Relaxed structures from a DFT study of Zr in place of Al at the 180° domain wall on (21-30) in wurtzite AlN

They can include metastable forms and reference structures, such as a clean host or a free molecule. Learned potentials proposed many of the starting structures, and made any amorphous part.

The defect with the wall at one place (Al107N108Zr, charge +1), relaxed in r2SCAN+rVV10:
216
Lattice="9.9454 0 0 0 8.2116 0 -0.0002 2.931 27.5021" pbc="T T T"
N 2.648 0.24 0.375
N 7.62 0.24 0.375
Al 4.562 0.251 0.38
Al 9.534 0.251 0.379
N 0.161 1.981 0.712
Al 2.075 1.969 0.715
N 5.133 1.982 0.714
Al 7.048 1.969 0.715
N 2.645 5.527 1.396
Al 4.564 5.529 1.401
N 7.617 5.527 1.395
Al 9.536 5.529 1.399
N 0.175 7.277 1.707
Al 2.061 7.271 1.696
N 5.148 7.277 1.709
Al 7.033 7.271 1.697
N 2.658 2.589 2.386
Al 4.548 2.587 2.378
N 7.631 2.589 2.387
Al 9.52 2.587 2.375
N 0.173 4.339 2.72
Al 2.063 4.345 2.712
N 5.145 4.34 2.725
Al 7.035 4.344 2.713
N 2.654 7.866 3.397
Al 4.55 7.867 3.397
N 7.626 7.865 3.398
Al 9.522 7.867 3.394
N 0.168 1.411 3.733
Al 2.065 1.41 3.73
N 5.141 1.413 3.737
Al 7.037 1.41 3.731
N 2.655 4.931 4.412
Al 4.55 4.93 4.409
N 7.626 4.93 4.413
Al 9.522 4.93 4.402
N 0.167 6.688 4.746
Al 2.066 6.689 4.739
Al 7.038 6.689 4.741
N 5.14 6.689 4.751
N 2.654 1.998 5.428
Al 4.55 1.998 5.421
N 7.626 1.998 5.429
Al 9.523 1.996 5.414
N 0.168 3.754 5.753
Al 2.065 3.757 5.751
N 5.14 3.756 5.766
Al 7.035 3.756 5.754
N 2.652 7.277 6.442
Al 4.549 7.277 6.434
N 7.625 7.276 6.444
Al 9.522 7.275 6.427
N 0.167 0.821 6.773
Al 2.064 0.823 6.768
N 5.138 0.824 6.784
Al 7.035 0.823 6.77
Al 4.549 4.345 7.445
Al 9.518 4.345 7.423
N 2.654 4.345 7.451
N 7.623 4.344 7.457
N 0.165 6.096 7.788
Al 2.063 6.101 7.781
N 5.137 6.103 7.798
Al 7.032 6.102 7.784
Al 9.52 1.407 8.447
N 2.648 1.412 8.475
Al 4.546 1.411 8.464
N 7.624 1.41 8.475
N 0.164 3.172 8.776
Al 2.062 3.173 8.786
N 5.137 3.171 8.812
Al 7.03 3.168 8.792
N 2.648 6.687 9.486
Al 4.546 6.69 9.478
N 7.622 6.686 9.492
Al 9.516 6.68 9.461
N 0.163 8.43 9.803
Al 2.062 8.442 9.809
N 5.134 8.449 9.83
Al 7.027 8.445 9.811
Al 9.51 3.773 10.428
N 2.653 3.771 10.488
Al 4.543 3.769 10.485
N 7.616 3.755 10.508
Al 2.061 5.524 10.834
N 5.135 5.521 10.848
Al 7.028 5.52 10.838
N 0.155 5.517 10.853
N 2.653 9.023 11.518
Al 4.544 9.023 11.516
N 7.613 9.041 11.523
Al 9.508 9.005 11.465
N 0.209 2.545 11.713
Al 2.112 2.573 11.803
Al 6.977 2.577 11.824
N 5.09 2.589 11.864
N 2.65 6.119 12.531
Al 4.542 6.116 12.527
N 7.616 6.1 12.548
Al 9.51 6.168 12.517
N 0.152 7.911 12.883
Al 2.057 7.873 12.878
N 5.135 7.867 12.887
Al 7.025 7.865 12.877
N 2.565 3.177 13.561
Al 4.511 3.173 13.565
N 7.522 3.168 13.56
Zr 9.59 3.172 13.569
N 5.096 4.934 13.902
Al 2.113 4.99 13.921
Al 6.977 4.959 13.913
N 0.216 5.094 13.935
N 2.656 8.427 14.583
Al 4.538 8.436 14.591
N 7.621 8.448 14.579
Al 9.506 8.403 14.621
Al 2.143 1.96 14.95
N 5.065 1.992 14.906
Al 6.976 1.961 14.909
N 0.206 1.893 15.02
N 2.654 5.539 15.602
N 7.614 5.524 15.576
Al 4.561 5.552 15.6
Al 9.524 5.579 15.638
Al 2.074 7.266 15.944
N 5.137 7.28 15.924
Al 7.042 7.262 15.93
N 0.157 7.28 15.962
N 2.207 2.592 16.703
Al 5.212 2.599 16.703
N 7.131 2.572 16.664
Al 0.303 2.587 16.767
Al 2.763 4.328 17.044
N 4.673 4.338 17.02
Al 7.706 4.301 17.023
N 9.632 4.316 17.011
Al 0.265 7.882 17.743
N 2.183 7.877 17.708
Al 5.237 7.873 17.72
N 7.158 7.867 17.695
Al 2.777 9.613 18.042
N 4.655 9.62 18.024
Al 7.731 9.615 18.016
N 9.619 9.623 18.047
Al 0.274 4.934 18.704
N 2.163 4.938 18.696
Al 5.254 4.935 18.702
N 7.144 4.93 18.686
Al 2.762 6.692 19.041
N 4.653 6.686 19.032
Al 7.734 6.688 19.035
N 9.624 6.683 19.037
Al 0.273 10.213 19.744
N 2.169 10.213 19.715
Al 5.25 10.214 19.727
N 7.144 10.21 19.703
N 4.656 3.76 20.043
N 9.629 3.76 20.046
Al 2.759 3.759 20.059
Al 7.732 3.755 20.054
Al 0.273 7.274 20.741
N 2.169 7.277 20.725
Al 5.246 7.276 20.735
N 7.141 7.274 20.719
Al 2.758 9.035 21.074
N 4.655 9.034 21.06
Al 7.728 9.033 21.067
N 9.626 9.031 21.069
Al 0.271 4.345 21.748
N 2.168 4.346 21.738
Al 5.243 4.344 21.745
N 7.14 4.344 21.734
Al 2.757 6.103 22.084
N 4.654 6.101 22.074
Al 7.729 6.101 22.081
N 9.626 6.1 22.078
Al 0.269 9.621 22.767
N 2.167 9.623 22.756
Al 5.242 9.622 22.762
N 7.14 9.622 22.752
Al 2.758 3.17 23.093
N 4.654 3.17 23.087
Al 7.73 3.169 23.091
N 9.626 3.169 23.088
Al 0.27 6.689 23.773
N 2.167 6.687 23.767
Al 5.243 6.689 23.771
N 7.14 6.687 23.765
Al 2.759 8.444 24.107
N 4.654 8.445 24.105
Al 7.73 8.444 24.105
N 9.626 8.444 24.108
Al 0.272 3.755 24.788
N 2.163 3.76 24.778
Al 5.245 3.755 24.787
N 7.135 3.76 24.776
Al 2.76 5.512 25.125
N 4.65 5.51 25.116
Al 7.732 5.512 25.124
N 9.622 5.509 25.116
Al 0.275 9.04 25.806
N 2.16 9.034 25.795
Al 5.248 9.04 25.805
N 7.133 9.034 25.793
Al 2.744 10.782 26.101
N 4.664 10.784 26.106
Al 7.716 10.782 26.099
N 9.636 10.784 26.105
Al 0.26 6.13 26.787
N 2.175 6.118 26.789
Al 5.233 6.13 26.787
N 7.147 6.117 26.788
Al 2.747 7.848 27.122
Al 7.718 7.848 27.121
N 4.661 7.859 27.127
N 9.632 7.858 27.126

The defect with the wall at one place (Al107N108Zr, charge +1), relaxed in r2SCAN+rVV10:
216
Lattice="9.9454 0 0 0 8.2116 0 -0.0002 2.931 27.5021" pbc="T T T"
N 2.648 0.241 0.375
N 7.62 0.24 0.375
Al 4.562 0.251 0.379
Al 9.534 0.251 0.379
N 0.161 1.981 0.712
Al 2.076 1.97 0.714
N 5.133 1.982 0.713
Al 7.048 1.97 0.714
N 2.645 5.527 1.395
Al 4.564 5.529 1.401
N 7.617 5.527 1.396
Al 9.536 5.529 1.399
N 0.175 7.277 1.707
Al 2.061 7.271 1.696
N 5.148 7.277 1.709
Al 7.033 7.271 1.697
N 2.659 2.59 2.386
Al 4.548 2.588 2.377
N 7.631 2.59 2.386
Al 9.521 2.587 2.375
N 0.173 4.339 2.72
Al 2.064 4.345 2.712
N 5.146 4.34 2.725
Al 7.036 4.345 2.713
N 2.655 7.866 3.397
Al 4.55 7.868 3.397
N 7.627 7.866 3.398
Al 9.523 7.867 3.394
N 0.169 1.412 3.732
Al 2.066 1.411 3.73
N 5.141 1.413 3.737
Al 7.038 1.411 3.731
N 2.655 4.931 4.412
Al 4.551 4.931 4.409
N 7.627 4.931 4.414
Al 9.523 4.931 4.402
N 0.168 6.688 4.746
Al 2.067 6.69 4.739
Al 7.039 6.69 4.741
N 5.141 6.69 4.751
N 2.655 1.999 5.428
Al 4.551 1.999 5.42
N 7.627 1.999 5.429
Al 9.524 1.997 5.413
N 0.169 3.755 5.753
Al 2.066 3.757 5.751
N 5.141 3.757 5.766
Al 7.036 3.757 5.754
N 2.653 7.278 6.442
Al 4.55 7.278 6.434
N 7.626 7.277 6.444
Al 9.523 7.276 6.428
N 0.168 0.822 6.772
Al 2.064 0.824 6.767
N 5.139 0.825 6.783
Al 7.035 0.824 6.77
Al 4.55 4.346 7.446
Al 9.519 4.346 7.423
N 2.655 4.346 7.451
N 7.623 4.345 7.457
N 0.166 6.097 7.788
Al 2.064 6.102 7.781
N 5.138 6.104 7.798
Al 7.033 6.103 7.785
Al 9.521 1.409 8.447
N 2.649 1.413 8.473
Al 4.547 1.412 8.463
N 7.625 1.412 8.475
N 0.165 3.174 8.777
Al 2.063 3.174 8.786
N 5.138 3.172 8.813
Al 7.031 3.17 8.794
N 2.649 6.687 9.486
Al 4.547 6.69 9.478
N 7.622 6.688 9.493
Al 9.517 6.682 9.462
N 0.164 8.431 9.802
Al 2.063 8.443 9.807
N 5.136 8.45 9.828
Al 7.029 8.447 9.811
Al 9.51 3.776 10.427
N 2.654 3.772 10.488
Al 4.545 3.771 10.485
N 7.616 3.757 10.51
Al 2.061 5.525 10.835
N 5.136 5.523 10.85
Al 7.029 5.523 10.839
N 0.155 5.52 10.854
N 2.655 9.023 11.514
Al 4.545 9.023 11.513
N 7.615 9.043 11.521
Al 9.508 9.007 11.462
N 0.211 2.547 11.71
Al 2.115 2.573 11.803
Al 6.98 2.579 11.829
N 5.091 2.588 11.864
N 2.649 6.121 12.533
Al 4.544 6.116 12.531
Al 9.511 6.169 12.521
N 7.616 6.106 12.551
N 0.154 7.916 12.883
Al 2.06 7.878 12.876
N 5.137 7.87 12.884
Al 7.026 7.874 12.879
N 2.559 3.168 13.563
Al 4.516 3.171 13.563
N 7.527 3.168 13.562
Zr 9.597 3.17 13.565
N 5.09 4.935 13.906
Al 2.114 4.986 13.915
Al 6.979 4.96 13.907
N 0.209 5.092 13.937
N 2.657 8.431 14.58
Al 4.544 8.432 14.587
Al 9.511 8.397 14.621
N 7.623 8.455 14.582
N 5.099 1.993 14.923
Al 2.114 1.961 14.979
Al 6.982 1.976 14.958
N 0.22 1.897 15.055
N 2.663 5.521 15.62
Al 4.544 5.526 15.631
N 7.625 5.51 15.594
Al 9.506 5.554 15.671
Al 2.076 7.267 15.934
N 5.13 7.27 15.917
Al 7.041 7.265 15.921
N 0.154 7.269 15.957
N 2.657 2.604 16.622
Al 4.563 2.614 16.622
N 7.619 2.589 16.599
Al 9.533 2.595 16.681
N 0.159 4.334 16.94
N 5.139 4.343 16.939
Al 7.046 4.326 16.946
Al 2.079 4.332 16.952
Al 0.267 7.883 17.735
N 2.179 7.871 17.7
Al 5.233 7.872 17.71
N 7.148 7.856 17.69
N 4.673 9.607 18.036
Al 2.759 9.595 18.062
Al 7.705 9.584 18.059
N 9.619 9.599 18.076
Al 0.262 4.941 18.743
N 2.177 4.939 18.715
Al 5.236 4.94 18.734
N 7.158 4.934 18.71
Al 2.764 6.684 19.035
N 4.649 6.688 19.027
Al 7.736 6.68 19.033
N 9.622 6.687 19.035
Al 0.276 10.21 19.738
N 2.165 10.214 19.715
Al 5.247 10.211 19.72
N 7.133 10.212 19.714
N 4.65 3.753 20.044
N 9.623 3.752 20.05
Al 2.76 3.759 20.052
Al 7.732 3.756 20.051
Al 0.272 7.278 20.741
N 2.168 7.278 20.72
Al 5.245 7.279 20.733
N 7.141 7.277 20.717
Al 2.757 9.034 21.075
N 4.653 9.035 21.061
Al 7.729 9.033 21.074
N 9.626 9.033 21.072
N 2.167 4.343 21.736
Al 5.243 4.342 21.747
N 7.139 4.342 21.735
Al 0.271 4.342 21.752
Al 2.756 6.101 22.08
N 4.653 6.1 22.07
Al 7.727 6.101 22.079
N 9.625 6.099 22.074
Al 0.269 9.621 22.768
N 2.167 9.623 22.756
Al 5.241 9.621 22.762
N 7.138 9.622 22.755
Al 2.757 3.17 23.092
N 4.652 3.169 23.087
Al 7.729 3.17 23.092
N 9.625 3.169 23.09
Al 0.269 6.688 23.771
N 2.167 6.686 23.765
Al 5.242 6.688 23.769
N 7.139 6.686 23.764
Al 2.758 8.443 24.107
N 4.653 8.444 24.105
Al 7.73 8.443 24.106
N 9.625 8.444 24.108
Al 0.272 3.755 24.789
N 2.162 3.76 24.778
Al 5.244 3.755 24.788
N 7.134 3.76 24.777
Al 2.76 5.512 25.123
N 4.649 5.51 25.114
Al 7.732 5.512 25.123
N 9.621 5.509 25.116
Al 0.275 9.039 25.806
N 2.16 9.034 25.794
Al 5.247 9.039 25.804
N 7.132 9.034 25.794
Al 2.744 10.782 26.1
N 4.663 10.784 26.106
Al 7.716 10.782 26.1
N 9.635 10.784 26.106
Al 0.26 6.13 26.786
N 2.174 6.118 26.788
Al 5.232 6.13 26.786
N 7.147 6.117 26.788
Al 2.747 7.848 27.122
Al 7.718 7.848 27.122
N 4.66 7.859 27.127
N 9.632 7.858 27.126
